Relaxed crystal structures

Ce4N4Te3 (Amm2), relaxed in r2SCAN:
{"group": "Amm2", "cell": {"a": 8.669, "b": 4.034, "c": 13.57}, "sites": [["Ce", "2a", 0, 0, 0], ["Ce", "2b", 0.5, 0, 0.015], ["Ce", "4c", 0.241, 0, 0.6572], ["N", "2a", 0, 0, 0.5715], ["N", "2b", 0.5, 0, 0.5976], ["N", "4c", 0.2457, 0, 0.0785], ["Te", "2a", 0, 0, 0.2935], ["Te", "4c", 0.3362, 0, 0.3482]]}

Na5NTe (P4/mmm), relaxed in r2SCAN:
{"group": "P4/mmm", "cell": {"a": 6.583, "c": 4.576}, "sites": [["Na", "1a", 0, 0, 0], ["Na", "4k", 0.25, 0.25, 0.5], ["N", "1b", 0, 0, 0.5], ["Te", "1c", 0.5, 0.5, 0]]}

Na3N (Pm-3m), relaxed in r2SCAN:
{"group": "Pm-3m", "cell": {"a": 4.709}, "sites": [["N", "1a", 0, 0, 0], ["Na", "3d", 0.5, 0, 0]]}

Zn4N2Te (I-4), relaxed in r2SCAN:
{"group": "I-4", "cell": {"a": 5.641, "c": 8.978}, "sites": [["Te", "2a", 0, 0, 0], ["N", "2b", 0, 0, 0.5], ["N", "2c", 0, 0.5, 0.25], ["Zn", "8g", 0.2371, 0.3971, 0.1154]]}

Y4N2Te3 (C2/m), relaxed in r2SCAN:
{"group": "C2/m", "cell": {"a": 13.935, "b": 4.095, "c": 9.428, "beta": 121.89}, "sites": [["Y", "4i", 0.1337, 0, 0.4156], ["Y", "4i", 0.3107, 0, 0.8615], ["N", "4i", 0.3094, 0, 0.6352], ["Te", "4i", 0.3808, 0, 0.2665], ["Te", "2a", 0, 0, 0]]}

Sr4N2Te (C2/m), relaxed in r2SCAN:
{"group": "C2/m", "cell": {"a": 15.585, "b": 4.061, "c": 6.553, "beta": 96.34}, "sites": [["Te", "2a", 0, 0, 0], ["N", "4i", 0.2503, 0, 0.7448], ["Sr", "4i", 0.1662, 0, 0.3866], ["Sr", "4i", 0.3392, 0, 0.096]]}

Sr6N2Te3 (I4/mmm), relaxed in r2SCAN:
{"group": "I4/mmm", "cell": {"a": 5.043, "c": 26.821}, "sites": [["Te", "2b", 0, 0, 0.5], ["Te", "4e", 0, 0, 0.3209], ["N", "4e", 0, 0, 0.1043], ["Sr", "8g", 0, 0.5, 0.0853], ["Sr", "4e", 0, 0, 0.1916]]}

CeCdN2 (P3m1), relaxed in r2SCAN:
{"group": "P3m1", "cell": {"a": 3.624, "c": 5.642}, "sites": [["Ce", "1a", 0, 0, 0], ["N", "1b", "1/3", "2/3", 0.1665], ["Cd", "1b", "1/3", "2/3", 0.5491], ["N", "1c", "2/3", "1/3", 0.7602]]}

Zn5N2Te2 (C2), relaxed in r2SCAN:
{"group": "C2", "cell": {"a": 10.951, "b": 5.574, "c": 7.916, "beta": 123.36}, "sites": [["N", "4c", 0.1839, 0, 0.5686], ["Te", "4c", 0.4129, 1.0008, 0.1989], ["Zn", "2b", 0, 0.143, 0.5], ["Zn", "4c", 0.2505, 0.369, 0.1716], ["Zn", "4c", 0.3153, 0.224, 0.5715]]}

BNTe (P321), relaxed in r2SCAN:
{"group": "P321", "cell": {"a": 4.319, "c": 11.054}, "sites": [["Te", "1a", 0, 0, 0], ["Te", "2d", "1/3", "2/3", 0.1594], ["B", "3f", 0.3333, 0, 0.5], ["N", "3f", 0.6667, 0, 0.5]]}

B4N4Te3 (P2), relaxed in r2SCAN:
{"group": "P2", "cell": {"a": 5.021, "b": 4.331, "c": 9.478, "beta": 93.81}, "sites": [["Te", "1a", 0, 0.705, 0], ["Te", "2e", 0.3655, 0.2033, 0.1207], ["B", "1b", 0, 0.0199, 0.5], ["N", "1b", 0, 0.6866, 0.5], ["B", "1d", 0.5, 0.02, 0.5], ["N", "1d", 0.5, 0.6866, 0.5], ["B", "2e", 0.2499, 0.5204, 0.4998], ["N", "2e", 0.2498, 1.1866, 0.4986]]}

Mg6N2Te3 (I4/mmm), relaxed in r2SCAN:
{"group": "I4/mmm", "cell": {"a": 4.229, "c": 24.023}, "sites": [["Te", "2b", 0, 0, 0.5], ["Te", "4e", 0, 0, 0.3105], ["N", "4e", 0, 0, 0.1002], ["Mg", "8g", 0, 0.5, 0.0864], ["Mg", "4e", 0, 0, 0.1854]]}

Zn4N2Te (R3), relaxed in r2SCAN:
{"group": "R3", "cell": {"a": 5.986, "c": 14.234}, "sites": [["Zn", "3a", 0, 0, 0], ["N", "3a", 0, 0, 0.1302], ["N", "3a", 0, 0, 0.8711], ["Te", "3a", 0, 0, 0.3999], ["Zn", "9b", 0.391, -0.0071, 0.4916]]}

Cd4N2Te (R3), relaxed in r2SCAN:
{"group": "R3", "cell": {"a": 6.581, "c": 15.883}, "sites": [["Cd", "3a", 0, 0, 0], ["N", "3a", 0, 0, 0.1297], ["N", "3a", 0, 0, 0.8713], ["Te", "3a", 0, 0, 0.4023], ["Cd", "9b", 0.3791, -0.0072, 0.4919]]}
